Relaxed point defects in Cd3Al2Bi2Te3 (R3m)

Each is one defect in a periodic cell, named by the atoms that it adds and removes. Nearby atoms may have rearranged, and its site needn't be the most stable one. Unless it was free, the lattice is the bulk crystal's, which may come from another functional.

One Te vacancy (Al14Bi14Cd21Te20), relaxed in r2SCAN+rVV10:
69
Lattice="9.0675 7.8527 0 -2.2669 11.779 0 6.8006 17.0141 18.7364" pbc="T T T"
Cd -0.009 8.172 0.098
Cd 6.543 11.606 0.096
Bi 2.173 3.979 2.551
Bi 4.5 7.879 2.813
Bi 2.229 11.797 2.79
Bi 4.471 15.749 2.822
Bi 6.763 19.642 2.811
Bi 6.79 11.801 2.902
Bi 9.036 15.699 2.903
Al 2.169 14.438 3.581
Al 2.262 6.503 3.664
Al -0.036 10.504 3.692
Al 4.482 10.487 3.699
Al 9.1 10.487 3.662
Al 6.719 14.436 3.708
Al 4.494 18.359 3.713
Te 2.245 6.526 6.335
Te 2.227 14.411 6.278
Te 6.804 22.259 6.331
Te 4.521 10.49 6.363
Te 6.773 14.419 6.376
Te 4.5 18.334 6.38
Te 9.058 18.331 6.357
Cd 2.259 9.147 7.435
Cd 4.492 13.112 7.468
Cd 9.045 13.084 7.461
Cd 2.233 16.989 7.467
Cd 6.785 17.048 7.477
Cd 4.537 20.963 7.456
Cd 9.069 20.955 7.455
Bi 4.584 13.054 10.348
Bi 6.806 17.035 10.339
Bi 11.347 17.005 10.294
Bi 4.557 20.937 10.32
Bi 9.081 20.936 10.312
Bi 6.809 24.848 10.324
Bi 11.319 24.831 10.331
Al 2.283 19.612 11.15
Al 4.544 15.687 11.162
Al 9.075 15.696 11.155
Al 11.351 19.625 11.173
Al 6.822 19.651 11.242
Al 9.054 23.53 11.247
Al 4.593 23.518 11.292
Te 4.568 15.681 13.831
Te 11.357 19.63 13.839
Te 6.811 27.476 13.82
Te 11.353 27.456 13.818
Te 6.849 19.825 13.911
Te 8.91 23.431 13.916
Te 4.815 23.376 13.979
Cd 4.645 18.347 14.766
Cd 9.028 18.32 14.85
Cd 11.306 22.303 14.84
Cd 4.561 26.041 14.77
Cd 9.081 26.08 14.774
Cd 11.428 30.134 14.758
Cd 7.026 22.106 16.017
Te 9.045 18.447 17.637
Te 11.197 22.226 17.63
Te 4.481 26.138 17.581
Te 13.636 26.145 17.577
Te 9.077 26.194 17.583
Te 11.357 30.132 17.575
Cd 8.516 21.253 18.31
Cd 11.344 24.842 18.681
Cd 4.591 28.774 18.679
Cd 9.047 28.851 18.657
Cd 11.239 32.743 18.706
